Relaxed point defects in TaHfZr2Ra4O12 (P4/mmm)

Each is one defect in a periodic cell, named by the atoms that it adds and removes. Nearby atoms may have rearranged, and its site needn't be the most stable one. Unless it was free, the lattice is the bulk crystal's, which may come from another functional.

One O vacancy (Hf4O47Ra16Ta4Zr8), relaxed in r2SCAN:
79
Lattice="-5.9566 -5.9566 8.4232 -5.9566 5.9566 8.4232 -23.8264 0 16.8463" pbc="T T T"
O -4.462 -1.49 4.211
O -4.464 1.492 4.212
Ra -5.952 -2.982 6.334
Ra -8.931 -0.002 6.323
Ra -5.959 2.972 6.322
O -5.953 0.002 6.387
O -7.392 -4.521 8.423
Zr -8.938 -2.976 8.423
O -10.461 -1.445 8.423
O -7.397 -1.447 8.423
Ta -11.901 0.012 8.423
Ta -5.957 0.003 8.423
O -10.468 1.445 8.423
O -7.402 1.437 8.423
Zr -8.946 2.968 8.423
O -7.429 4.484 8.423
Ta -5.984 5.929 8.423
Ra -11.905 -2.979 10.527
O -8.936 -2.981 10.53
O -11.912 0.001 10.462
Ra -8.931 -0.002 10.523
O -8.942 2.972 10.536
O -13.403 -4.462 12.635
O -16.376 -1.49 12.635
O -13.407 -1.494 12.635
O -10.425 -1.493 12.635
Zr -11.913 0 12.633
O -16.378 1.492 12.635
O -13.407 1.488 12.635
O -10.422 1.491 12.637
Hf -14.889 2.981 12.635
Hf -8.938 2.976 12.635
O -13.405 4.465 12.635
Zr -11.915 5.955 12.635
Ra -17.872 -2.974 14.746
O -14.898 -2.985 14.734
Ra -14.898 -0.003 14.746
Ra -17.862 2.977 14.743
O -14.893 2.976 14.739
Ra -20.852 0.005 14.757
O -17.867 0.003 14.81
O -11.911 0.003 14.824
O -19.315 -4.504 16.846
Zr -20.846 -2.981 16.846
O -22.391 -1.436 16.846
O -19.317 -1.441 16.846
O -16.433 -1.445 16.846
Ta -17.867 0 16.846
O -16.423 1.446 16.846
O -19.317 1.458 16.846
Zr -20.803 3.023 16.846
O -19.307 4.52 16.846
Ra -20.849 -5.948 18.95
Ra -17.872 -2.974 18.946
O -23.824 0.003 18.869
Ra -20.852 0.005 18.936
O -17.867 0.003 18.882
Ra -14.898 -0.003 18.947
O -20.852 2.975 18.943
O -20.85 -2.98 18.953
O -25.316 -4.462 21.058
O -25.32 -1.494 21.058
O -22.338 -1.493 21.058
Zr -23.827 0 21.06
O -25.32 1.488 21.058
O -22.336 1.491 21.055
Hf -26.802 2.981 21.058
Hf -20.851 2.976 21.058
O -25.318 4.465 21.058
Zr -23.828 5.955 21.058
O -26.808 -2.982 23.173
Ra -26.806 0.008 23.166
O -23.825 0.001 23.231
O -26.807 2.977 23.163
O -28.325 -1.447 25.269
O -28.337 1.446 25.269
O -29.78 0.002 27.305
Ra -29.778 -2.982 27.359
Ra -29.786 2.972 27.37
